Relaxed structures: Fm-3m Al(100) on I41/amd Mo2N(001)

9 cells of Al(100) on 4 of Mo2N(001), with [01-1] along [100]; the film is strained by +0.9% and +0.9% in the plane and −0.8% along its normal. The learned potential PET-MAD placed the film on the substrate, for up to three pairs of terminations. DFT then relaxed up to 6 Å on each side of the interface, with the rest of the substrate held and the rest of the film rigid, and the same atoms of each slab alone.

The strained slab of Fm-3m Al(100) alone (Al54), relaxed in r2SCAN+rVV10:
54
Lattice="8.5105 0 0 0 8.5105 0 0 0 23.04" pbc="T T F"
Al 0.045 2.189 6.632
Al 2.882 2.189 6.632
Al 5.718 2.189 6.632
Al 0.045 5.026 6.632
Al 2.882 5.026 6.632
Al 5.718 5.026 6.632
Al 0.045 7.863 6.632
Al 2.882 7.863 6.632
Al 5.718 7.863 6.632
Al 1.463 0.771 8.574
Al 4.3 0.771 8.574
Al 7.137 0.771 8.574
Al 1.463 3.608 8.574
Al 4.3 3.608 8.574
Al 7.137 3.608 8.574
Al 1.463 6.444 8.574
Al 4.3 6.444 8.574
Al 7.137 6.444 8.574
Al 0.045 2.189 10.483
Al 2.882 2.189 10.483
Al 5.719 2.189 10.483
Al 0.045 5.026 10.483
Al 2.882 5.026 10.483
Al 5.719 5.026 10.483
Al 0.045 7.863 10.483
Al 2.882 7.863 10.483
Al 5.719 7.863 10.483
Al 1.464 0.771 12.524
Al 4.301 0.771 12.524
Al 7.137 0.771 12.524
Al 1.464 3.608 12.524
Al 4.301 3.608 12.524
Al 7.137 3.608 12.524
Al 1.464 6.445 12.524
Al 4.301 6.445 12.524
Al 7.137 6.445 12.524
Al 0.043 2.188 14.524
Al 2.88 2.188 14.524
Al 5.717 2.188 14.524
Al 0.043 5.025 14.524
Al 2.88 5.025 14.524
Al 5.717 5.025 14.524
Al 0.043 7.862 14.524
Al 2.88 7.862 14.524
Al 5.717 7.862 14.524
Al 1.462 0.768 16.54
Al 4.298 0.768 16.54
Al 7.135 0.768 16.54
Al 1.462 3.605 16.54
Al 4.298 3.605 16.54
Al 7.135 3.605 16.54
Al 1.462 6.442 16.54
Al 4.298 6.442 16.54
Al 7.135 6.442 16.54
